Relaxed surfaces of CaSiTeO6 (P-6c2)

Miller indices refer to the conventional cell with roughly a = 4.9 Å, c = 10.3 Å. A slab's termination, or an adsorbate's site, needn't be the most stable one. Unless it was free, the lattice is the bulk crystal's, which may come from another functional.

A (10-12) slab (8 Ca, 48 O, 8 Si and 8 Te atoms), relaxed in r2SCAN with the first 30 atoms held:
72
Lattice="4.9089 0 0 0 13.3393 0 0 0 26.9898" pbc="T T F"
O 0.616 1.995 10.97
O 1.838 8.664 10.97
Si 0 0.347 11.341
Si 2.454 7.017 11.341
O 3.304 5.454 11.608
O 4.06 12.124 11.608
Ca 2.454 3.23 11.887
Ca 0 9.9 11.887
O 3.444 1.057 12.103
O 3.92 7.727 12.103
Te 0 6.113 12.433
Te 2.454 12.783 12.433
O 0.849 0.377 12.925
O 0.616 4.362 12.928
O 1.605 7.047 12.925
O 1.838 11.032 12.928
O 3.444 3.425 14.061
O 3.92 10.095 14.061
O 4.293 5.955 14.245
O 3.071 12.624 14.245
Si 0 4.307 14.616
Si 2.454 10.976 14.616
O 0.849 2.745 14.884
O 1.605 9.414 14.884
Ca 0 0.52 15.162
Ca 2.454 7.19 15.162
O 1.465 5.017 15.379
O 0.989 11.687 15.379
Te 2.454 3.404 15.708
Te 0 10.073 15.708
O 3.889 2.248 7.583
O 2.972 4.635 7.637
O 3.474 8.917 7.583
O 4.391 11.305 7.637
O 1.661 1.632 8.254
Si 2.558 3.223 8.291
O 0.793 8.302 8.254
Si 4.805 9.892 8.291
Ca 4.699 5.857 8.521
Ca 2.665 12.527 8.521
O 0.991 3.823 8.924
O 1.463 10.492 8.924
Te 0.04 2.159 9.132
Te 2.415 8.829 9.132
O 4.325 0.401 9.654
O 3.038 7.071 9.654
O 3.367 3.1 9.804
O 3.996 9.77 9.804
O 0.974 6.134 10.794
O 1.48 12.804 10.794
O 4.064 4.336 16.221
O 3.299 11.006 16.221
O 3.111 1.679 16.272
O 4.252 8.349 16.272
O 1.017 0.73 17.297
O 1.437 7.399 17.297
O 1.862 3.272 17.55
O 0.592 9.942 17.55
Si 2.477 1.639 17.944
Si 4.886 8.308 17.944
O 3.279 0.046 18.221
O 4.084 6.715 18.221
Ca 0.075 4.502 18.379
Ca 2.379 11.172 18.379
O 3.946 2.299 18.747
O 3.417 8.968 18.747
Te 0.075 0.637 18.924
Te 2.379 7.307 18.924
O 1.596 1.649 19.489
O 1.935 5.631 19.526
O 0.858 8.319 19.489
O 0.52 12.3 19.526

A (11-24) slab (12 Ca, 72 O, 12 Si and 12 Te atoms), relaxed in r2SCAN:
108
Lattice="8.5025 0 0 0 14.2139 0 0 0 26.2131" pbc="T T F"
O 4.167 3.463 7.666
O 4.155 10.17 8.049
O 2.551 5.353 8.342
O 6.085 5.416 8.279
O 6.933 12.213 8.448
O 6.783 9.354 8.649
O 1.798 9.68 8.555
O 1.997 12.363 8.617
Te 5.63 3.73 8.817
Ca 4.155 6.842 8.784
Si 2.902 3.903 8.903
Te 5.734 10.923 8.859
Si 2.877 11.049 8.928
O 2.599 2.148 8.967
Ca 3.471 14.142 8.97
O 5.892 1.865 9.101
O 8.426 1.632 9.331
O 4.327 12.092 9.415
O 8.441 7.917 10.038
O 7.045 3.721 10.111
O 1.594 3.934 10.143
O 4.216 4.096 10.051
Ca 0.104 12.707 10.111
O 5.874 7.677 10.317
Te 1.422 9.127 10.327
Si 7.105 1.947 10.441
Ca 8.496 5.597 10.425
O 2.717 7.699 10.395
Si 7.078 9.024 10.37
Te 1.372 2.066 10.47
O 8.403 10.262 10.607
O 2.708 10.573 10.573
O 5.887 10.351 10.652
O 1.742 0.191 10.792
O 6.937 0.214 10.804
O 4.178 0.084 11.118
O 8.407 2.28 11.659
O 5.905 2.174 11.776
O 2.676 2.113 11.9
O 4.127 6.243 11.951
O 1.599 6.13 12.121
O 6.917 5.926 12.235
Te 5.654 7.38 12.21
Si 2.816 7.457 12.193
O 7.008 8.738 12.151
O 1.61 8.762 12.22
Ca 4.265 10.998 12.243
Te 5.685 0.333 12.262
Si 2.865 0.375 12.264
Ca 4.267 3.83 12.389
O 4.183 8.597 12.451
O 2.743 12.817 12.557
O 5.857 12.684 12.709
O 8.447 12.479 12.775
O 4.195 0.691 13.438
O 1.606 0.486 13.504
O 6.994 0.353 13.656
O 8.435 4.573 13.762
Ca 0.015 9.339 13.824
Si 7.116 12.795 13.949
Ca 0.014 2.172 13.97
O 5.861 4.408 13.993
Si 7.067 5.713 14.02
Te 1.403 5.79 14.003
O 2.666 7.244 13.978
Te 1.434 12.837 13.951
O 2.757 4.432 14.062
O 5.85 7.04 14.092
O 8.378 6.926 14.262
O 6.927 11.057 14.313
O 1.654 10.995 14.437
O 4.155 10.889 14.554
O 8.429 13.086 15.095
O 2.685 12.955 15.409
O 5.993 12.979 15.421
O 6.959 2.597 15.64
O 1.636 2.818 15.561
O 4.152 2.908 15.606
Te 5.623 11.103 15.743
Si 2.827 4.146 15.843
O 6.968 5.47 15.818
Ca 4.244 7.572 15.788
Si 2.853 11.223 15.772
Te 5.673 4.043 15.886
O 1.622 5.492 15.896
Ca 4.355 0.463 16.102
O 5.846 9.236 16.07
O 2.793 9.449 16.102
O 4.19 5.252 16.175
O 8.467 9.074 16.162
O 0.076 1.077 16.798
O 4.175 11.538 16.882
O 1.641 11.305 17.112
O 6.85 11.022 17.247
Ca 7.723 13.242 17.243
Si 7.129 2.121 17.285
Si 7.153 9.267 17.31
Te 1.483 2.247 17.354
Ca 8.407 6.327 17.429
Te 1.378 9.44 17.396
O 6.248 0.807 17.596
O 2.531 3.815 17.564
O 6.049 3.49 17.658
O 2.681 0.957 17.765
O 1.834 7.754 17.934
O 6.802 7.817 17.871
O 8.406 3 18.164
O 8.418 9.706 18.547

A (0001) slab (4 Ca, 24 O, 4 Si and 4 Te atoms), relaxed in r2SCAN:
36
Lattice="4.9089 0 0 0 8.5025 0 0 0 25.2984" pbc="T T F"
Ca 0.028 8.483 7.989
O 1.444 2.63 9.035
O 1.536 5.997 8.968
O 3.878 6.924 9.011
O 1.93 8.46 8.989
O 4.058 1.63 9.067
O 4.31 4.136 9.052
Te 0 5.625 10.028
Te 2.453 1.459 10.117
Si 0.026 2.86 10.066
Si 2.428 7.058 10.065
O 0.845 1.624 11.143
O 3.469 2.704 11.137
O 0.655 4.176 11.117
O 3.289 5.87 11.066
O 0.952 6.97 11.075
O 3.059 8.415 11.088
Ca 2.455 4.252 12.644
Ca 0.001 0 12.654
O 0.835 1.618 14.232
O 3.407 2.718 14.224
O 0.604 4.164 14.211
O 3.299 5.875 14.156
O 1.015 6.955 14.162
O 3.109 8.427 14.181
Si 4.882 2.807 15.233
Te 4.907 5.711 15.182
Si 2.48 7.111 15.232
Te 2.454 1.374 15.27
O 1.604 5.881 16.232
O 1.856 8.387 16.246
O 3.991 1.746 16.331
O 1.424 2.673 16.287
O 4.384 4.209 16.31
O 3.899 6.882 16.264
Ca 2.483 4.232 17.31

A (10-13) slab (8 Ca, 48 O, 8 Si and 8 Te atoms), relaxed in r2SCAN with the first 29 atoms held:
72
Lattice="4.9089 0 0 2.4545 16.38 0 0 0 25.3018" pbc="T T F"
O 1.838 8.963 10.589
Ca 2.454 14.597 10.676
O 0.849 0.452 10.848
Si 4.909 2.036 10.898
O 4.293 3.725 10.864
O 5.758 11.594 11.123
O 3.92 7.818 11.511
Te 2.454 0.933 11.787
O 1.465 2.58 11.787
O 5.525 15.498 11.922
Ca 2.454 4.752 12.009
O 1.605 6.987 12.181
Si 2.454 8.571 12.232
O 3.071 10.26 12.198
O 4.06 1.749 12.456
O 3.444 14.353 12.845
Te 4.909 7.468 13.121
O 5.898 9.115 13.12
O 4.293 5.653 13.256
Ca 4.909 11.287 13.343
O 1.838 0.415 13.531
O 5.758 13.522 13.515
Si 4.909 15.106 13.565
O 3.304 8.284 13.79
O 1.465 4.508 14.179
Te 2.454 14.003 14.455
O 6.374 15.65 14.454
O 3.071 12.188 14.59
Ca 4.909 1.442 14.677
O 5.45 15.618 7.163
O 1.013 4.575 7.574
O 4.368 12.443 7.756
Te 4.63 14.255 8.042
O 3.247 3.834 8.129
O 1.859 6.979 8.108
Ca 2.439 1.647 8.19
Si 2.3 5.492 8.452
O 3.09 15.056 8.53
O 6.36 11.167 8.841
Te 4.853 4.256 9.092
O 3.881 5.901 9.149
O 0.551 2.391 9.208
Ca 5.074 7.97 9.3
O 4.069 10.299 9.438
Si 4.942 11.826 9.562
O 5.523 13.674 9.577
O 1.526 5.023 9.911
O 3.438 1.253 10.149
Te 2.462 10.762 10.418
O 3.469 12.432 10.356
O 4.049 3.697 14.873
Si 4.92 5.243 14.939
O 5.52 6.977 14.86
O 4.062 14.852 15.11
O 5.885 11.089 15.407
O 1.821 2.311 15.727
Te 2.437 4.156 15.842
O 3.447 5.817 15.824
Ca 2.392 7.926 16.002
O 3.235 10.179 16.135
O 6.78 13.516 16.218
Si 2.437 11.799 16.268
O 0.875 5.021 16.46
O 3.935 0.952 16.58
Te 4.924 10.642 16.966
Si 2.657 1.756 17.14
Ca 5.377 15.366 17.058
O 3.886 12.227 17.199
O 5.322 8.891 17.283
O 2.985 3.379 17.525
O 6.452 11.455 17.744
O 1.843 0.695 17.977
